Relaxed structures: amorphous SiO2/HfO2 with an oxide layer of 75% Ag and 25% La

Each slab has the added oxide between SiO2 below and HfO2 above. Learned potentials melted, quenched and relaxed it. DFT then relaxed only its middle, for up to 12 steps.

A slab (Ag6Hf24La2O102Si24), relaxed in r2SCAN:
158
Lattice="10.5 0 0 0 10.5 0 0 0 29" pbc="T T F"
O 7.549 8.555 5.409
O 10.416 8.448 5.545
O 9.002 6.321 5.59
O 5.518 10.246 5.753
O 6.22 2.295 5.94
Si 8.935 7.883 5.95
O 3.552 1.296 6.05
O 8.865 1.651 6.133
O 2.024 6.709 6.202
O 2.268 9.375 6.162
O 0.997 1.225 6.279
O 0.493 4.634 6.348
Si 5.123 1.172 6.431
O 8.237 4.099 6.4
Si 1.264 8.144 6.449
Si 6.49 9.203 6.488
Si 9.44 5.14 6.618
Si 2.34 0.419 6.684
Si 7.66 2.62 6.652
Si 10.136 1.412 7.104
Si 1.809 5.321 7.069
O 5.609 8.139 7.343
O 3.163 4.462 7.371
O 7.305 10.165 7.536
O 8.773 8.165 7.558
O 9.89 0.076 7.982
O 0.75 8.021 7.998
O 5.156 1.197 8.068
O 10.246 2.674 8.132
O 9.471 5.821 8.096
O 2.434 0.303 8.294
O 7.465 2.416 8.256
Si 8.641 9.618 8.26
O 1.423 5.681 8.622
O 5.323 3.706 8.768
Si 4.047 4.688 8.763
O 4.529 6.225 8.774
Si 0.167 6.698 8.794
Si 5.025 7.752 8.819
Si 6.013 2.256 8.965
O 3.753 8.69 9.235
Si 2.844 9.953 9.605
Si 0.017 2.469 9.74
O 8.327 9.43 9.823
O 6.194 7.862 9.925
O 1.544 2.748 10.132
O 3.303 4.485 10.157
O 10.231 0.977 10.329
O 10.342 7.138 10.27
O 1.459 9.465 10.294
O 9.632 3.568 10.491
O 5.996 2.116 10.615
O 3.565 0.366 10.729
Si 7.264 8.685 10.819
Si 2.426 3.625 11.159
Si 0.498 10.376 11.227
O 8.187 7.534 11.602
O 7.439 3.979 11.675
Si 9.806 7.694 11.668
Si 6.034 3.168 11.949
Si 8.915 3.382 11.932
O 6.62 9.592 11.924
O 10.037 9.287 11.979
O 3.16 2.53 12.129
O 4.997 4.399 12.092
O 1.613 4.669 12.12
Ag 6.436 6.127 12.145
Si 3.062 0.898 12.186
O 1.443 0.59 12.338
O 8.943 1.909 12.499
O 0.055 6.822 12.782
O 9.624 4.387 12.995
Si 0.458 5.276 13.094
O 3.815 0.171 13.397
O 6.198 2.443 13.406
La 7.526 0.455 13.525
Ag 3.918 4.72 13.876
Ag 5.303 7.557 14.206
Ag 0.472 1.918 14.528
O 6.932 6.132 14.532
O 0.942 5.25 14.618
O 9.205 0.712 15.076
O 2.648 1.883 15.195
O 3.555 8.245 15.238
Hf 3.134 10.315 15.272
O 7.849 8.93 15.381
O 1.279 9.809 15.519
La 6.525 4.133 15.551
O 3.414 4.911 15.921
O 9.825 7.457 16.047
Hf 9.879 9.593 15.971
Hf 7.807 7.021 16.206
Ag 6.149 9.833 16.156
O 8.708 5.118 16.384
Hf 0.191 5.616 16.373
Hf 2.997 3.018 16.725
Hf 3.742 6.817 16.69
O 4.367 0.259 16.835
O 5.807 6.036 16.911
O 5.053 3.1 17.197
O 0.985 3.858 17.197
O 1.645 6.76 17.334
O 4.982 8.344 17.555
O 10.013 10.13 17.817
O 2.089 1.515 18.017
O 7.693 7.418 18.165
O 3.746 6.535 18.736
Hf 4.583 10.028 18.829
O 3.098 3.687 18.873
Hf 5.884 6.919 18.877
O 2.786 9.321 18.955
Hf 1.06 10.45 18.969
Hf 1.191 3.303 19.129
Hf 4.977 3.311 19.217
Hf 1.893 6.987 19.349
O 5.369 1.406 19.603
O 5.884 5.013 19.703
O 0.848 5.239 19.68
O 0.592 8.497 19.741
Ag 8.557 8.904 19.68
O 0.336 1.624 19.811
O 5.763 8.726 19.814
O 4.253 3.344 21.395
O 9.505 3.348 21.385
O 4.254 6.841 21.394
O 9.506 6.84 21.384
O 4.258 10.341 21.393
O 9.509 10.34 21.384
O 1.533 3.336 21.586
O 6.78 3.34 21.59
O 1.533 6.836 21.589
O 6.782 6.839 21.59
O 1.536 10.337 21.583
O 6.783 10.339 21.585
Hf 0.423 1.585 21.869
Hf 5.67 1.588 21.878
Hf 0.419 5.086 21.871
Hf 5.668 5.09 21.88
Hf 0.423 8.585 21.869
Hf 5.671 8.589 21.878
Hf 3.004 3.335 22.979
Hf 8.258 3.339 22.972
Hf 3.005 6.835 22.979
Hf 8.259 6.837 22.973
Hf 3.005 10.335 22.976
Hf 8.259 10.337 22.97
O 4.301 1.589 23.35
O 9.553 1.591 23.338
O 9.551 5.091 23.346
O 4.301 8.588 23.349
O 9.553 8.588 23.341
O 1.858 1.584 23.4
O 7.114 1.588 23.4
O 1.858 5.084 23.401
O 4.298 5.09 23.353
O 7.111 5.089 23.403
O 1.858 8.587 23.4
O 7.112 8.59 23.401

A slab (Ag6Hf24La2O102Si24), relaxed in r2SCAN:
158
Lattice="10.5 0 0 0 10.5 0 0 0 29" pbc="T T F"
O 5.884 4.93 5.35
O 6.747 2.186 5.436
O 7.482 9.965 5.502
O 4.007 6.961 5.634
O 6.456 7.503 5.648
O 4.28 2.982 5.799
O 2.08 8.963 5.842
O 2.395 1.121 5.918
Si 5.82 3.424 6.005
O 1.711 3.65 6.002
O 1.597 6.34 5.971
Si 5.43 6.338 6.077
Si 7.099 0.85 6.302
Si 2.645 7.499 6.324
Si 7.484 8.54 6.314
Si 2.865 2.581 6.439
O 9.919 5.189 6.421
O 8.898 7.745 6.36
Si 1.023 4.974 6.613
Si 1.762 10.338 6.673
O 0.201 0.15 7.002
O 5.765 0.5 7.202
O 8.332 1.097 7.322
Si 9.241 6.435 7.251
O 6.34 3.605 7.546
O 5.428 6.012 7.692
O 7.943 5.783 7.942
O 2.886 7.628 7.928
O 7.07 8.876 7.862
O 3.097 2.569 8.038
Si 9.657 0.679 8.132
O 2.472 10.2 8.116
O 1.308 4.886 8.215
Si 6.574 5.019 8.329
O 10.321 6.966 8.372
Si 6.027 9.979 8.452
O 10.076 2.051 8.927
Si 3.154 8.936 8.85
O 4.735 9.194 8.98
O 9.439 9.979 9.195
Si 0.552 5.838 9.273
O 6.695 0.327 9.63
Si 3.188 2.583 9.646
O 6.658 4.772 9.894
O 9.944 5.046 10.133
O 3.817 1.232 10.319
O 1.71 2.801 10.258
O 4.006 3.844 10.287
O 1.52 6.528 10.317
O 2.523 8.819 10.347
Si 0.292 2.097 10.408
Si 9.753 9.996 10.789
O 0.416 0.602 10.999
Si 7.024 0.831 11.116
O 7.2 2.457 11.095
Si 1.45 7.914 11.154
O 10.452 8.595 11.227
Si 6.931 4.036 11.295
O 8.384 0.007 11.547
O 9.976 2.901 11.541
Si 9.787 4.495 11.64
Si 4.144 1.023 11.938
Si 4.107 4.01 11.924
O 5.735 0.564 12.049
O 8.221 4.714 12.049
O 5.661 4.453 12.224
O 3.023 5.043 12.482
O 3.952 2.536 12.564
O 1.79 7.376 12.643
O 0.333 5.113 12.693
O 3.277 0.01 12.787
Si 1.76 5.811 13.167
Ag 4.782 8.902 13.668
Ag 6.988 6.004 13.876
O 6.88 8.706 14.269
O 9.193 6.702 14.637
Ag 1.126 9.248 14.722
Ag 3.333 0.767 14.833
O 1.776 5.721 14.761
O 3.05 8.367 14.971
O 4.751 5.921 15.126
Hf 8.407 8.281 15.34
O 9.639 9.872 15.258
Ag 6.322 10.466 15.464
O 8.546 2.506 15.653
O 0.744 2.487 15.846
La 9.956 4.586 15.767
O 7.563 4.775 15.992
Hf 3.038 6.825 16.042
Hf 9.813 1.149 16.22
Hf 6.063 5.949 16.553
O 3.398 1.396 16.819
O 6.271 1.392 16.938
O 7.471 7.575 17.019
Ag 2.623 9.647 17.133
O 4.63 7.231 17.343
O 1.518 7.465 17.316
Hf 7.375 2.997 17.363
O 5.612 4.291 17.543
O 0.821 0.659 17.641
Hf 1.929 2.443 17.64
O 1.241 4.398 17.595
O 8.828 1.278 18.01
O 9.057 3.971 18.024
La 4.994 0.756 18.777
O 9.396 9.117 18.818
O 9.476 6.457 18.929
O 3.478 2.785 19.035
Hf 7.897 7.748 18.997
Hf 0.591 7.761 19.05
O 3.761 9.312 19.068
Hf 0.034 4.522 19.196
Hf 10.218 0.509 19.282
Hf 4.712 7.662 19.347
Hf 4.786 4.188 19.36
O 0.755 2.503 19.523
O 6.416 2.734 19.534
O 3.86 5.903 19.554
O 6.557 6.303 19.581
O 6.514 9.157 19.586
O 1.28 6.04 19.805
O 1.167 9.584 19.772
O 0.018 0.793 21.343
O 5.269 0.791 21.346
O 5.265 4.28 21.348
O 0.017 7.779 21.343
O 5.267 7.781 21.341
O 0.014 4.281 21.354
O 2.543 0.784 21.534
O 7.793 0.787 21.542
O 2.539 4.28 21.548
O 2.539 7.777 21.532
O 7.79 7.785 21.539
O 7.79 4.284 21.551
Hf 1.423 2.531 21.834
Hf 6.675 2.534 21.835
Hf 1.422 6.028 21.833
Hf 6.675 6.033 21.83
Hf 1.427 9.531 21.821
Hf 6.677 9.535 21.829
Hf 4.009 0.78 22.925
Hf 9.262 0.784 22.928
Hf 4.01 4.278 22.93
Hf 9.258 4.283 22.937
Hf 4.007 7.778 22.92
Hf 9.259 7.784 22.926
O 0.051 2.53 23.307
O 5.299 2.532 23.305
O 0.049 6.035 23.304
O 5.298 6.032 23.297
O 0.05 9.535 23.288
O 2.86 9.528 23.346
O 5.298 9.532 23.292
O 2.859 2.526 23.36
O 8.111 2.533 23.364
O 2.86 6.033 23.356
O 8.109 6.039 23.358
O 8.111 9.534 23.357

A slab (Ag6Hf24La2O102Si24), relaxed in r2SCAN:
158
Lattice="10.5 0 0 0 10.5 0 0 0 29" pbc="T T F"
O 0.84 8.941 5.364
O 9.098 7.178 5.606
O 3.725 9.862 5.627
O 5.346 7.885 5.683
O 6.382 10.398 5.818
O 1.665 0.791 5.931
O 8.989 4.465 5.869
O 8.192 1.866 6.024
O 2.261 3.598 6.095
O 4.191 5.452 6.059
O 6.791 5.821 6.084
Si 9.937 8.491 6.143
Si 2.143 9.735 6.068
O 8.937 9.77 6.233
Si 5.168 9.394 6.251
Si 8.383 5.905 6.353
Si 7.77 0.373 6.532
Si 5.375 6.476 6.482
Si 1.586 2.216 6.693
Si 9.028 3.075 6.721
O 0.037 2.566 6.899
Si 2.922 4.879 6.887
O 1.899 6.135 7.126
O 2.336 8.826 7.429
O 10.449 7.977 7.598
Si 1.474 7.513 7.906
O 5.347 9.317 7.88
O 8.534 5.994 7.978
O 7.542 0.557 8.127
O 2.355 1.893 8.079
O 5.153 6.781 8.079
O 8.458 3.424 8.219
O 3.437 4.273 8.318
Si 5.214 8.133 8.994
Si 2.932 2.97 9.133
Si 8.52 4.809 9.089
O 6.825 8.483 9.448
Si 7.32 10.055 9.414
O 1.778 7.177 9.453
O 9.872 4.623 9.911
O 1.743 3.598 10.037
O 3.979 2.329 10.161
O 7.376 5.034 10.241
O 4.282 8.327 10.232
O 6.236 0.404 10.296
O 8.721 10.021 10.282
Ag 3.082 10.121 10.523
Si 0.599 4.351 10.877
Si 1.898 7.038 11.083
O 7.394 2.655 11.225
O 5.249 4.143 11.517
Si 6.881 4.169 11.535
O 0.911 5.796 11.486
Si 6.634 1.276 11.594
O 1.747 0.885 11.71
Si 4.327 2.832 11.679
O 3.275 6.424 11.752
Ag 5.936 7.842 11.835
O 1.558 8.412 11.772
Si 8.637 9.744 11.878
O 0.369 3.309 12.131
O 8.059 8.261 12.287
O 5.239 1.657 12.352
O 7.621 0.396 12.491
Si 1.554 2.228 12.54
O 3.016 3.076 12.603
O 9.908 9.757 12.86
O 7.347 4.558 13.056
Si 3.635 6.584 13.325
O 5.124 5.969 13.481
La 1.696 9.721 13.605
O 3.802 8.156 13.806
Ag 9.373 4.433 13.992
O 1.347 1.749 14.064
Hf 9.006 8.317 14.184
O 2.525 5.794 14.299
O 0.304 7.274 14.384
O 7.309 9.357 14.685
Hf 6.38 5.349 14.841
O 8.035 6.615 14.793
Hf 5.439 8.904 14.945
O 4.361 0.02 15.11
Si 1.194 6.213 15.209
O 9.898 9.616 15.54
La 2.789 2.686 15.557
O 5.101 3.92 15.642
O 0.354 4.837 15.596
Ag 7.311 0.743 15.758
O 5.538 6.986 15.813
O 2.075 10.487 16.142
O 1.67 6.952 16.604
Ag 9.002 7.098 16.754
O 0.527 2.1 16.892
Hf 0.207 0.067 17.002
O 5.593 9.224 17.002
Hf 3.774 10.243 17.122
O 7.018 2.273 17.2
O 2.342 4.202 17.232
O 6.975 5.171 17.187
O 4.37 1.733 17.431
Hf 5.545 3.662 17.588
Hf 0.308 3.931 17.665
Hf 5.436 7.291 17.766
O 3.542 8.175 17.864
Si 1.915 7.77 17.994
O 4.513 5.581 18.094
O 0.851 8.973 18.134
O 9.806 5.764 18.283
O 9.188 0.315 18.359
O 9.111 3.345 18.692
Hf 7.89 1.696 18.883
O 2.993 0.178 18.967
Hf 8.044 5.162 18.955
Ag 8.908 8.601 18.991
Hf 2.877 4.926 19.054
O 4.187 3.424 19.328
O 1.827 6.749 19.268
O 6.806 6.965 19.291
O 6.211 0.537 19.457
Hf 4.3 1.468 19.52
O 6.725 3.573 19.471
O 1.284 3.725 19.481
O 2.755 1.796 21.129
O 8.004 1.807 21.121
O 2.757 5.302 21.128
O 8.007 5.293 21.12
O 2.753 8.798 21.128
O 8.001 8.795 21.12
O 0.229 1.801 21.315
O 5.477 1.8 21.315
O 0.232 5.301 21.32
O 5.48 5.299 21.313
O 0.227 8.8 21.315
O 5.476 8.8 21.316
Hf 1.347 0.05 21.611
Hf 6.593 0.05 21.604
Hf 6.6 3.55 21.606
Hf 1.349 3.55 21.611
Hf 1.348 7.051 21.613
Hf 6.596 7.05 21.603
Hf 4.015 1.798 22.711
Hf 9.262 1.799 22.705
Hf 4.017 5.298 22.709
Hf 9.261 5.297 22.707
Hf 4.011 8.798 22.712
Hf 9.26 8.798 22.704
O 2.72 0.048 23.083
O 5.163 0.05 23.136
O 10.41 0.049 23.133
O 7.97 0.051 23.069
O 5.167 3.549 23.134
O 10.414 3.548 23.135
O 2.726 3.551 23.081
O 7.973 3.552 23.082
O 5.165 7.048 23.132
O 7.971 7.047 23.073
O 2.723 7.051 23.084
O 10.412 7.051 23.136

A slab (Ag6Hf24La2O102Si24), relaxed in r2SCAN:
158
Lattice="10.5 0 0 0 10.5 0 0 0 29" pbc="T T F"
O 9.739 0.756 5.319
O 1.187 9.284 5.448
O 9.006 8.667 5.646
O 8.738 3.546 5.745
O 8.251 6.157 5.73
Si 10.173 9.781 5.905
O 3.973 8.956 6.048
O 2.245 6.961 6.105
O 6.047 0.08 6.163
Si 9.345 2.083 6.229
O 5.645 2.652 6.255
O 3.972 4.904 6.254
O 6.487 8.022 6.316
Si 2.411 8.58 6.32
Si 8.047 7.609 6.443
Si 8.325 4.835 6.667
Si 5.438 9.182 6.723
O 3.032 2.526 6.773
O 0.265 2.458 6.895
Si 4.377 3.445 6.886
Si 6.451 1.424 6.967
Si 2.793 5.747 7.034
O 8.058 1.578 7.089
Si 1.647 2.975 7.527
O 1.712 4.614 7.505
O 6.914 4.845 7.514
O 10.213 9.863 7.526
O 9.506 5.06 7.779
O 2.159 9.079 7.856
O 8.411 7.379 8.052
O 3.34 6.514 8.346
O 4.755 3.789 8.447
O 0.404 7.352 8.449
O 5.422 9.258 8.366
O 5.941 1.275 8.5
Si 0.667 8.96 8.47
Si 9.608 6.411 8.678
Si 6.05 4.673 8.895
O 1.731 2.239 8.957
Si 5.782 10.453 9.4
O 5.477 5.959 9.671
O 7.125 3.891 9.817
Si 3.892 6.324 9.866
O 0.535 9.326 10.023
O 7.238 10.107 10.031
O 10.412 3.652 10.13
O 9.534 6.116 10.262
Si 0.992 2.469 10.354
O 3.05 5.138 10.589
O 4.834 0.308 10.697
O 0.226 1.194 10.902
O 3.79 7.592 10.867
Si 9.991 4.837 11.149
O 8.024 1.869 11.236
Si 7.443 3.389 11.318
Si 0.156 10.16 11.339
Si 7.792 0.299 11.376
O 2.059 2.888 11.48
O 9.095 9.95 11.806
Si 2.348 4.442 11.869
O 8.66 4.351 11.95
O 0.814 5.118 12.074
O 6.188 3.549 12.249
Si 5.016 0.131 12.315
O 6.66 0.013 12.549
Si 4.204 7.702 12.473
O 1.086 9.822 12.584
O 5.682 7.099 12.685
O 4.276 9.309 12.798
O 3.196 4.397 13.207
O 4.491 1.264 13.339
Ag 7.452 8.575 13.43
O 3.133 7.096 13.502
La 6.37 5.176 13.789
Ag 1.035 8.121 13.787
Ag 1.74 0.747 13.947
O 8.006 6.965 14.736
Si 4.335 1.882 14.841
O 7.927 3.692 14.865
O 5.261 3.207 14.971
La 2.716 5.388 15.11
O 2.785 2.063 15.231
O 0.704 6.588 15.206
O 8.18 0.922 15.732
O 4.926 6.034 15.76
Ag 6.103 8.006 15.831
Ag 9.714 3.539 15.949
Hf 9.511 7.174 15.928
O 5.179 1.006 16.029
Hf 6.926 2.531 16
Ag 1.771 0.812 16.875
O 9.236 5.756 17.172
O 9.589 8.784 17.211
Hf 8.526 0.071 17.406
O 6.493 3.947 17.455
O 3.456 4.175 17.479
O 6.764 9.412 17.632
Hf 5.027 5.522 17.655
O 3.499 9.782 17.694
O 0.078 3.628 17.864
Hf 5.189 0.245 17.955
O 7.228 1.523 18.129
O 10.133 0.796 18.314
O 6.502 6.66 18.315
O 3.714 6.831 18.427
O 0.879 6.977 18.739
Hf 10.087 5.443 18.887
O 2.044 1.752 19.089
O 4.886 1.889 19.068
Hf 6.723 3.141 19.25
Hf 3.285 3.287 19.207
Hf 3.26 8.494 19.205
Hf 10.296 8.552 19.221
Hf 0.235 2.391 19.334
Hf 7.075 8.146 19.329
O 8.857 7.061 19.541
O 8.579 4.066 19.742
O 5.105 4.382 19.736
O 5.136 9.342 19.701
O 8.522 9.634 19.709
O 1.454 4.269 19.824
O 1.532 9.435 19.787
O 6.815 3.049 21.407
O 3.328 3.052 21.404
O 10.303 3.051 21.401
O 3.337 8.303 21.397
O 6.827 8.3 21.402
O 10.318 8.302 21.4
O 3.323 0.331 21.591
O 6.821 0.331 21.599
O 10.318 0.329 21.593
O 3.325 5.578 21.6
O 6.821 5.58 21.605
O 10.32 5.577 21.599
Hf 1.57 4.471 21.884
Hf 5.073 4.465 21.893
Hf 8.567 4.465 21.89
Hf 1.572 9.72 21.877
Hf 5.074 9.716 21.881
Hf 8.569 9.715 21.883
Hf 3.319 1.801 22.985
Hf 6.817 1.802 22.992
Hf 10.315 1.802 22.985
Hf 3.328 7.056 22.985
Hf 6.826 7.056 22.992
Hf 10.323 7.054 22.986
O 1.578 8.354 23.349
O 1.568 0.661 23.402
O 5.065 0.656 23.408
O 8.57 0.656 23.41
O 1.562 3.101 23.352
O 5.067 3.099 23.37
O 8.561 3.099 23.368
O 1.574 5.914 23.409
O 5.073 5.91 23.417
O 8.576 5.909 23.414
O 5.078 8.352 23.36
O 8.574 8.351 23.363

A slab (Ag6Hf24La2O102Si24), relaxed in r2SCAN:
158
Lattice="10.5 0 0 0 10.5 0 0 0 29" pbc="T T F"
O 8.508 2.124 5.422
O 8 7.351 5.433
O 0.157 7.94 5.389
O 2.84 7.321 5.472
O 0.565 1.267 5.576
O 5.411 6.386 5.637
O 2.162 9.77 5.586
O 5.884 2.443 5.662
O 3.276 1.653 5.793
O 7.429 4.682 5.79
O 9.048 9.944 5.788
Si 1.643 8.293 5.969
Si 9.2 8.319 6.039
Si 9.534 1 6.055
Si 7.337 3.072 6.096
Si 6.974 6.236 6.109
Si 1.981 0.748 6.202
Si 3.934 6.487 6.331
Si 4.66 1.943 6.611
O 3.195 5.057 6.556
O 4.979 0.571 7.427
O 9.196 7.953 7.642
O 1.437 8.235 7.566
O 9.583 1.3 7.658
O 7.467 2.858 7.704
O 4.41 3.12 7.7
O 7.012 6.582 7.71
O 1.915 0.639 7.847
Si 3.121 4.091 7.844
O 4.149 7.168 7.773
O 1.792 3.168 7.976
O 7.395 0.229 8.274
Si 8.22 1.629 8.462
Si 5.835 0.018 8.68
Si 8.152 7.243 8.67
Si 1.863 1.843 8.939
Si 1.41 8.283 9.146
O 5.356 9.026 9.055
O 3.115 4.97 9.179
Si 4.306 7.811 9.236
O 8.662 6.021 9.616
O 0.886 6.848 9.71
O 7.702 8.383 9.732
O 2.918 8.507 9.693
O 0.457 9.398 9.848
O 3.198 1.891 9.891
O 5.785 0.954 9.989
O 0.673 1.815 10.032
O 8.472 2.132 9.957
O 4.642 6.624 10.345
Si 3.64 5.337 10.653
Si 8.62 5.759 11.222
O 4.216 3.941 11.274
Si 0.977 6.56 11.31
Si 7.711 8.602 11.339
Si 3.582 2.424 11.405
Si 8.366 2.685 11.47
O 8.012 4.282 11.539
Si 0.177 9.376 11.458
Si 6.037 0.753 11.569
O 2.379 5.804 11.588
Si 0.727 1.767 11.667
O 10.162 5.725 11.761
O 9.09 9.335 11.765
O 6.537 9.676 11.796
O 7.784 7.033 11.906
O 0.888 8.028 12.038
O 0.764 0.21 12.14
O 4.593 1.323 12.109
O 7.187 1.773 12.136
O 9.828 2.446 12.179
O 2.116 2.473 12.156
O 3.942 8.415 13.435
O 4.295 3.424 14.104
Ag 5.1 6.957 14.228
Ag 2.11 8.026 14.411
Ag 4.333 10.084 14.489
O 0.978 2.347 14.901
O 7.876 3.357 15.008
O 5.966 5.37 15.315
Hf 2.791 3.238 15.358
Hf 5.839 3.318 15.352
O 0.255 7.472 15.354
O 4.643 1.327 15.546
O 2.35 5.114 15.529
Ag 6.74 9.249 15.497
Ag 9.642 9.24 15.531
Hf 9.679 2.678 15.614
O 8.417 0.476 15.849
O 10.095 4.502 16.231
La 8.12 5.911 16.201
Hf 1.032 6.107 16.681
O 4.392 3.672 16.806
O 6.494 7.625 17.182
O 2.549 2.233 17.277
O 6.425 2.269 17.275
La 4.602 6.069 17.276
O 2.57 7.395 17.325
O 9.874 1.808 17.45
Hf 4.526 1.157 17.52
O 9.805 6.735 17.727
Hf 7.912 0.905 17.81
O 7.059 4.887 17.939
Hf 1.143 0.989 18.026
O 3.067 10.353 18.112
O 5.992 10.358 18.064
O 1.699 4.888 18.284
O 0.673 9.608 18.457
O 8.353 9.672 18.684
Hf 2.619 8.541 18.934
Hf 6.481 8.563 18.938
Hf 6.258 3.504 19.027
Hf 2.893 3.584 19.049
Ag 9.894 4.476 19.111
Hf 9.773 8.203 19.06
O 4.54 4.738 19.246
O 4.551 7.796 19.314
O 4.551 2.145 19.364
O 7.834 2.159 19.46
O 1.302 2.103 19.563
O 7.973 7.341 19.601
O 1.083 7.397 19.623
O 2.8 3.387 21.168
O 6.297 3.394 21.166
O 9.798 3.388 21.163
O 2.8 8.636 21.167
O 6.298 8.643 21.164
O 9.795 8.639 21.164
O 2.797 0.858 21.36
O 6.297 0.866 21.358
O 9.799 0.861 21.36
O 2.797 6.108 21.361
O 6.297 6.116 21.364
O 9.798 6.111 21.355
Hf 1.049 1.975 21.649
Hf 4.547 1.979 21.649
Hf 8.048 1.98 21.647
Hf 1.048 7.225 21.646
Hf 8.048 7.23 21.647
Hf 4.546 7.228 21.651
Hf 9.797 4.641 22.747
Hf 6.297 9.893 22.748
Hf 9.796 9.89 22.749
Hf 2.797 4.639 22.753
Hf 6.297 4.642 22.752
Hf 2.797 9.889 22.751
O 1.047 3.345 23.121
O 4.548 3.347 23.124
O 8.048 3.347 23.121
O 1.046 8.595 23.118
O 4.549 8.597 23.125
O 8.048 8.598 23.122
O 1.047 0.537 23.179
O 4.547 0.538 23.175
O 8.046 0.54 23.173
O 1.045 5.788 23.176
O 4.545 5.788 23.179
O 8.05 5.79 23.174

A slab (Ag6Hf24La2O102Si24), relaxed in r2SCAN:
158
Lattice="10.5 0 0 0 10.5 0 0 0 29" pbc="T T F"
O 2.934 7.616 5.1
O 2.021 5.082 5.254
O 2.283 10.496 5.468
O 10.009 3.853 5.619
O 4.697 5.555 5.659
Si 3.159 6.142 5.784
O 1.854 2.555 5.874
O 7.084 4.106 5.875
Si 2.674 8.983 5.982
Si 1.091 3.98 6.052
O 6.705 0.15 6.233
O 4.266 1.364 6.44
O 9.384 10.019 6.429
Si 2.622 1.268 6.452
Si 8.585 3.684 6.466
Si 6.032 5.204 6.548
O 4.204 9.258 6.56
Si 5.177 0.056 6.839
O 8.49 2.088 6.809
O 6.965 6.523 6.802
O 1.292 8.655 6.814
Si 8.154 0.487 6.96
O 9.471 7.399 7.032
Si 10.236 8.835 7.225
O 2.877 6.383 7.372
O 1.141 4.42 7.619
O 8.774 4.814 7.646
Si 8.352 6.4 7.665
O 2.164 1.002 8.012
O 5.543 4.683 8.022
Si 2.068 5.465 8.435
O 5.476 10.496 8.402
O 8.065 0.122 8.538
O 10.206 9.215 8.806
O 3.212 4.489 9.188
O 8.113 6.754 9.197
Si 4.795 4.234 9.352
O 5.394 2.634 9.52
O 1.262 6.362 9.455
Si 2.043 0.947 9.622
Si 5.085 0.965 9.682
Si 9.059 10.009 9.703
O 0.996 2.124 9.911
O 3.559 1.202 10.107
Ag 7.403 3.042 10.188
O 1.648 10.08 10.412
O 5.351 5.074 10.629
O 8.348 8.876 10.637
O 9.522 0.703 10.699
Si 8.466 7.249 10.689
O 5.871 0.163 10.844
O 5.461 7.802 10.842
O 9.244 3.394 10.851
Si 10.261 2.166 10.986
Si 0.965 6.457 11.057
O 9.911 6.825 11.218
Si 5.796 6.382 11.593
O 1.84 7.695 11.614
Si 5.377 9.268 11.598
O 1.335 5.03 11.688
O 7.436 6.443 11.662
Si 2.215 9.268 11.721
O 3.8 9.47 11.744
O 0.528 2.459 12.391
Ag 4.549 3.588 12.549
Si 1.012 3.961 12.914
Ag 8.076 4.223 12.933
O 5.178 6.078 13.023
O 6.18 9.179 12.967
O 1.687 9.884 13.107
O 2.425 3.727 13.654
O 10.351 4.618 13.803
Si 2.361 10.05 14.597
O 3.743 9.229 14.713
O 4.889 3.505 14.751
Hf 5.715 9.288 14.865
O 2.58 1.099 15.047
O 7.145 4.627 15.037
Hf 5.331 5.661 15.122
O 5.919 0.788 15.321
O 8.186 2.039 15.6
Hf 2.976 3.231 15.571
O 5.904 7.484 15.567
O 1.218 9.578 15.681
La 9.507 4.114 15.88
O 7.721 9.659 15.889
O 3.286 5.26 16.019
Si 7.365 0.72 16.079
O 1 2.752 16.133
Ag 1.227 6.555 16.234
Hf 6.217 3.147 16.402
Hf 1.104 0.819 16.719
O 4.347 2.506 17
O 5.527 4.946 17.037
O 9.526 6.097 17.213
O 9.825 0.558 17.624
O 6.986 1.217 17.613
La 8.88 8.393 17.689
O 7.779 3.726 17.783
O 2.53 0.614 18.012
Hf 3.825 5.393 18.24
O 2.175 6.699 18.225
O 2.39 3.77 18.32
Ag 3.476 9.035 18.263
Hf 8.714 1.957 18.549
O 10.092 3.462 18.649
O 4.766 7.1 18.692
Hf 3.612 2.169 18.894
Hf 8.687 5.235 18.948
O 7.629 6.956 19.002
O 0.009 8.416 19.187
O 4.808 3.884 19.471
O 6.535 9.497 19.908
Hf 1.147 3.9 19.957
Hf 1.376 7.214 19.979
Ag 0.546 10.485 20.04
O 10.28 5.549 20.232
Hf 6.008 7.582 20.151
O 2.09 2.134 20.342
O 2.53 5.358 20.345
O 4.537 1.338 20.406
O 8.858 1.58 20.388
O 2.908 8.431 20.48
O 7.659 4.62 20.604
Hf 5.784 3.958 21.288
Hf 5.819 0.17 21.416
O 5.027 5.941 21.372
O 7.369 7.139 21.72
O 6.638 2.185 21.799
O 5.305 8.573 21.98
O 1.778 10.382 21.979
O 1.413 3.737 22.104
O 1.632 6.997 22.119
O 9.789 10.357 22.103
Hf 2.989 1.745 22.241
Hf 8.595 1.602 22.393
O 4.038 3.564 22.394
Hf 2.932 5.358 22.419
Hf 8.628 5.425 22.359
O 9.675 7.215 22.357
Hf 3.22 8.782 22.428
O 9.284 3.521 22.598
O 4.216 0.206 22.666
O 7.288 0.018 22.762
Hf 8.291 8.725 22.764
O 6.719 4.938 23.138
Hf 5.846 6.802 23.217
O 3.85 6.948 23.479
Hf 0.596 10.455 23.692
Hf 0.42 3.57 23.798
Hf 0.535 7.108 23.818
O 1.809 1.787 23.904
O 9.804 1.605 24.086
O 1.801 5.212 24.127
O 9.825 5.396 24.139
O 1.889 8.833 24.058
O 7.121 7.928 24.169
O 9.862 8.865 24.242
